Relaxed crystal structures

BaZr2CAs2 (P4/mmm), relaxed in r2SCAN:
{"group": "P4/mmm", "cell": {"a": 4.447, "c": 6.942}, "sites": [["Ba", "1a", 0, 0, 0], ["Zr", "2e", 0, 0.5, 0.5], ["As", "2h", 0.5, 0.5, 0.2396], ["C", "1b", 0, 0, 0.5]]}

CsZr6C4Sb3 (R-3m), relaxed in r2SCAN:
{"group": "R-3m", "cell": {"a": 6.724, "c": 46.575}, "sites": [["Cs", "6c", 0, 0, 0.1491], ["Zr", "3a", 0, 0, 0], ["Zr", "9e", 0.5, 0, 0], ["Zr", "6c", 0, 0, 0.389], ["Zr", "18h", 0.8344, 0.1656, 0.0554], ["C", "6c", 0, 0, 0.3026], ["C", "18h", 0.1672, 0.8328, 0.03], ["Sb", "18h", 0.5032, 0.4968, 0.1064]]}

CsZr6C4Bi3 (R-3m), relaxed in r2SCAN:
{"group": "R-3m", "cell": {"a": 6.767, "c": 47.304}, "sites": [["Cs", "6c", 0, 0, 0.1488], ["Zr", "3a", 0, 0, 0], ["Zr", "9e", 0.5, 0, 0], ["Zr", "6c", 0, 0, 0.3876], ["Zr", "18h", 0.8348, 0.1652, 0.0542], ["C", "6c", 0, 0, 0.303], ["C", "18h", 0.1671, 0.8329, 0.0295], ["Bi", "18h", 0.5017, 0.4983, 0.1065]]}

Cs2Zr9C6Bi2Te2 (R-3), relaxed in r2SCAN:
{"group": "R-3", "cell": {"a": 5.894, "c": 46.955}, "sites": [["Cs", "6c", 0, 0, 0.142], ["Zr", "3a", 0, 0, 0], ["Zr", "6c", 0, 0, 0.3334], ["Zr", "18f", 0.6646, 0.0006, 0.0544], ["C", "18f", 0.3362, -0.0002, 0.0299], ["Te", "6c", 0, 0, 0.2303], ["Bi", "6c", 0, 0, 0.4384]]}

Cs2Zr9C6Bi2Te2 (R-3), relaxed in PBEsol:
{"group": "R-3", "cell": {"a": 5.825, "c": 46.415}, "sites": [["Cs", "6c", 0, 0, 0.1421], ["Zr", "3a", 0, 0, 0], ["Zr", "6c", 0, 0, 0.3333], ["Zr", "18f", 0.6633, 0.0005, 0.0545], ["C", "18f", 0.3366, 0.0001, 0.0299], ["Te", "6c", 0, 0, 0.2297], ["Bi", "6c", 0, 0, 0.4393]]}

Cs2Zr7Ta2C6Bi4 (R-3), relaxed in r2SCAN:
{"group": "R-3", "cell": {"a": 5.8, "c": 48.183}, "sites": [["Cs", "6c", 0, 0, 0.142], ["Zr", "3a", 0, 0, 0], ["Ta", "6c", 0, 0, 0.3333], ["Zr", "18f", 0.6672, -0.0001, 0.0513], ["C", "18f", 0.3421, 0.0001, 0.027], ["Bi", "6c", 0, 0, 0.2311], ["Bi", "6c", 0, 0, 0.4357]]}

Cs2Zr3Nb6Sn4C6 (R-3), relaxed in r2SCAN:
{"group": "R-3", "cell": {"a": 5.589, "c": 48.85}, "sites": [["Cs", "6c", 0, 0, 0.1426], ["Zr", "3a", 0, 0, 0], ["Zr", "6c", 0, 0, 0.3333], ["Nb", "18f", 0.6626, 0.0001, 0.0521], ["C", "18f", 0.3357, -0.0001, 0.0299], ["Sn", "6c", 0, 0, 0.2323], ["Sn", "6c", 0, 0, 0.4342]]}

Cs2Zr6TiTa2C6Bi4 (R-3), relaxed in r2SCAN:
{"group": "R-3", "cell": {"a": 5.757, "c": 48.119}, "sites": [["Cs", "6c", 0, 0, 0.142], ["Ti", "3a", 0, 0, 0], ["Ta", "6c", 0, 0, 0.3333], ["Zr", "18f", 0.6682, -0.0001, 0.0505], ["C", "18f", 0.3356, 0.0001, 0.0261], ["Bi", "6c", 0, 0, 0.2316], ["Bi", "6c", 0, 0, 0.4352]]}

Ba2Zr9C6Bi4 (R-3), relaxed in r2SCAN:
{"group": "R-3", "cell": {"a": 5.896, "c": 44.876}, "sites": [["Ba", "6c", 0, 0, 0.1369], ["Zr", "3a", 0, 0, 0], ["Zr", "6c", 0, 0, 0.3333], ["Zr", "18f", 0.6643, -0.0004, 0.0568], ["C", "18f", 0.3352, -0.0001, 0.0313], ["Bi", "6c", 0, 0, 0.2224], ["Bi", "6c", 0, 0, 0.4444]]}

Cs2Zr7Ta2C6Bi4 (P-3), relaxed in r2SCAN:
{"group": "P-3", "cell": {"a": 5.801, "c": 16.067}, "sites": [["Cs", "2d", "1/3", "2/3", 0.4263], ["Zr", "1a", 0, 0, 0], ["Ta", "2d", "1/3", "2/3", -0.0003], ["Zr", "6g", 0.6695, 0.0005, 0.1535], ["C", "6g", 0.3409, 0.0053, 0.0811], ["Bi", "2c", 0, 0, 0.3078], ["Bi", "2d", "1/3", "2/3", 0.694]]}

Cs2Zr7Ta2C6Bi4 (P-1), relaxed in r2SCAN:
{"group": "P-1", "cell": {"a": 5.779, "b": 5.78, "c": 16.304, "alpha": 96.58, "beta": 86.98, "gamma": 119.99}, "sites": [["Cs", "2i", 0.3322, 0.1426, 0.4271], ["Zr", "1a", 0, 0, 0], ["Ta", "2i", 0.3337, 0.6671, 0.0001], ["Zr", "2i", 0.6759, 0.0508, 0.1526], ["Zr", "2i", -0.0027, 0.7146, 0.1531], ["Zr", "2i", 0.3334, 0.3868, 0.1532], ["C", "2i", 0.3405, 0.0276, 0.0834], ["C", "2i", 0.0011, 0.3661, 0.079], ["C", "2i", 0.6611, 0.6864, 0.079], ["Bi", "2i", -0.0016, 0.4377, 0.3077], ["Bi", "2i", 0.6623, 0.7677, 0.3072]]}
